Relaxed surfaces of MnHfO3 (R3c)

Miller indices refer to the conventional cell with roughly a = 5.4 Å, c = 14.3 Å. A slab's termination, or an adsorbate's site, needn't be the most stable one. Unless it was free, the lattice is the bulk crystal's, which may come from another functional.

A (01-12) slab (6 Hf, 6 Mn and 18 O atoms), relaxed in r2SCAN with the first 10 atoms held:
30
Lattice="5.3706 0 0 0 5.7036 0 0 0 25.1596" pbc="T T F"
O 1.974 2.801 11.404
O 0.711 5.653 11.404
Mn 2.685 0.588 11.707
Mn 0 3.44 11.707
O 4.303 1.947 12.722
O 3.753 4.799 12.722
Hf 0 0.34 13.394
Hf 2.685 3.192 13.394
O 1.778 1.278 13.756
O 0.907 4.129 13.756
O 3.462 2.303 7.638
O 4.59 5.157 7.638
Mn 5.219 3.226 7.847
Mn 2.835 0.376 7.85
O 1.006 1.721 8.77
O 1.682 4.575 8.771
Hf 5.364 0.058 9.386
Hf 2.691 2.91 9.386
O 3.587 0.952 9.951
O 4.469 3.803 9.95
O 4.549 0.354 15.36
O 3.506 3.207 15.36
Mn 2.5 0.723 15.585
Mn 0.185 3.577 15.585
O 1.173 2.126 16.738
O 1.512 4.978 16.739
Hf 5.187 0.551 17.203
Hf 2.869 3.402 17.203
O 3.745 1.73 17.848
O 4.311 4.582 17.848

A (11-20) slab (8 Hf, 8 Mn and 24 O atoms), relaxed in r2SCAN:
40
Lattice="5.7036 0 0 0.6466 7.8075 0 0 0 25.1905" pbc="T T F"
O 5.197 7.275 7.64
O 1.22 4.166 7.864
O 2.75 1.946 7.96
Mn 0.76 6.031 8.41
Mn 0.583 2.246 8.468
Hf 3.04 0.064 8.633
Hf 2.982 3.832 8.75
O 3.104 5.87 9.125
O 0.96 0.407 9.403
O 4.829 3.244 9.592
O 3.83 0.364 10.416
O 2.029 3.276 10.383
O 5.96 5.837 10.524
Hf 5.975 3.937 11.243
Mn 3.772 6.144 11.213
Hf 0.761 7.786 11.183
Mn 3.503 2.169 11.364
O 5.652 1.912 11.912
O 4.114 4.297 12.16
O 2.333 7.16 12.297
O 5.185 7.16 12.894
O 1.262 4.297 13.03
O 2.8 1.912 13.279
Mn 0.652 2.17 13.827
Hf 3.124 3.937 13.947
Mn 0.92 6.144 13.978
Hf 3.613 7.786 14.008
O 3.108 5.837 14.667
O 0.978 0.364 14.775
O 4.88 3.276 14.807
O 1.977 3.244 15.598
O 3.812 0.408 15.788
O 5.955 5.87 16.066
Hf 5.833 3.831 16.441
Hf 0.187 0.064 16.557
Mn 3.434 2.246 16.722
Mn 3.612 6.032 16.781
O 5.602 1.946 17.231
O 4.071 4.165 17.327
O 2.345 7.274 17.551

A (11-26) slab (12 Hf, 12 Mn and 36 O atoms), relaxed in r2SCAN with the first 20 atoms held:
60
Lattice="7.8342 0 0 -3.6817 8.5425 0 0 0 24.7743" pbc="T T F"
Mn -1.177 4.557 11.124
Mn 2.74 4.557 11.124
O -0.054 8.519 11.074
O 2.385 2.492 11.204
O 0.921 5.585 11.311
O 6.302 1.151 11.677
Hf 0.483 1.896 11.653
Hf 4.4 1.896 11.653
O 3.863 6.506 11.784
O 4.838 3.874 11.914
O -0.054 3.454 12.86
Mn -0.942 8.035 12.911
Mn 2.975 8.035 12.911
O -1.297 5.97 12.991
O 0.921 0.52 13.097
Hf 0.719 5.374 13.44
Hf 4.636 5.374 13.44
O 2.62 4.629 13.464
O 3.863 1.441 13.571
O 1.157 7.352 13.701
O 6.066 4.086 7.548
O -0.074 1.596 7.634
Mn -1.487 6.202 7.638
O 2.328 2.935 7.769
Mn 2.579 6.233 7.768
O 4.424 6.845 7.771
Hf 0.204 3.492 8.102
O 0.777 5.507 8.067
Mn 1.762 0.843 8.185
O -0.578 7.948 8.198
Hf 4.211 3.47 8.278
Mn 6.528 1.016 9.186
O 3.622 4.962 9.357
O 2.34 7.538 9.376
O 4.802 2.122 9.493
Hf 0.367 7.083 9.835
O -1.558 6.134 9.891
Hf 4.423 6.986 9.903
O -0.196 3.142 9.975
O 0.631 0.395 10.064
Mn -1.094 2.79 14.447
O 4.078 6.887 14.622
O 6.497 0.857 14.734
Mn 3.007 2.85 14.661
O 5.134 3.997 14.89
Hf 0.617 0.186 15.342
O -1.084 8.128 15.292
Hf 4.617 0.21 15.38
O 0.187 4.935 15.381
O 1.139 2.288 15.52
O 4.199 1.961 16.319
Mn -0.787 6.57 16.622
O 1.161 7.276 16.699
Hf 0.869 3.754 16.759
Hf 4.953 3.826 16.898
Mn 3.247 6.573 16.888
O 2.804 4.376 17.122
O 5.323 5.741 17.13
O 4.15 8.319 17.07
O -0.964 3.384 17.436

A (01-15) slab (10 Hf, 10 Mn and 30 O atoms), relaxed in r2SCAN with the first 18 atoms held:
50
Lattice="5.3706 0 0 2.6853 9.1108 0 0 0 26.9686" pbc="T T F"
Mn 2.685 4.73 11.463
Hf 2.685 1.207 11.659
O 3.753 2.947 11.741
O 7.345 6.86 12.137
O 0.907 1.899 12.388
Mn 5.371 7.307 12.685
Hf 5.371 3.784 12.881
O 4.303 5.523 12.962
O 3.396 0.326 13.359
O 1.778 4.475 13.61
Mn 5.371 0.773 13.907
Hf 2.685 6.36 14.103
O 3.753 8.1 14.184
O 4.659 2.903 14.581
O 6.277 7.052 14.832
Mn 2.685 3.35 15.129
Hf 5.371 8.937 15.325
O 1.618 1.566 15.406
O 2.764 1.116 7.257
O 1.595 4.519 7.9
Mn 2.547 6.268 7.989
Hf 2.659 2.748 8.192
O 3.389 7.918 8.449
Mn 5.248 8.672 8.454
O 4.494 3.302 8.692
O 6.291 6.931 9.103
Hf 5.372 5.095 9.26
O 1.903 1.936 9.787
O 3.54 5.75 9.888
Mn 5.308 2.123 10.307
O 4.258 0.378 10.434
Hf 2.683 7.804 10.434
O 6.087 4.357 10.885
O 4.391 8.478 11.17
O 3.347 5.524 15.773
O 4.471 0.476 15.989
Mn 5.28 5.759 16.205
Hf 5.37 2.394 16.632
O 6.418 4.167 16.682
O 4.707 7.991 17.021
O 3.621 3.172 17.113
Mn 2.727 8.562 17.567
Hf 2.674 4.726 18.014
O 0.478 1.285 18.191
O 7.191 6.831 18.161
O 4.361 5.692 18.639
Hf 5.388 7.342 18.795
O 2.099 3.627 19.443
Mn 1.994 1.704 19.499
O 5.127 8.946 19.802
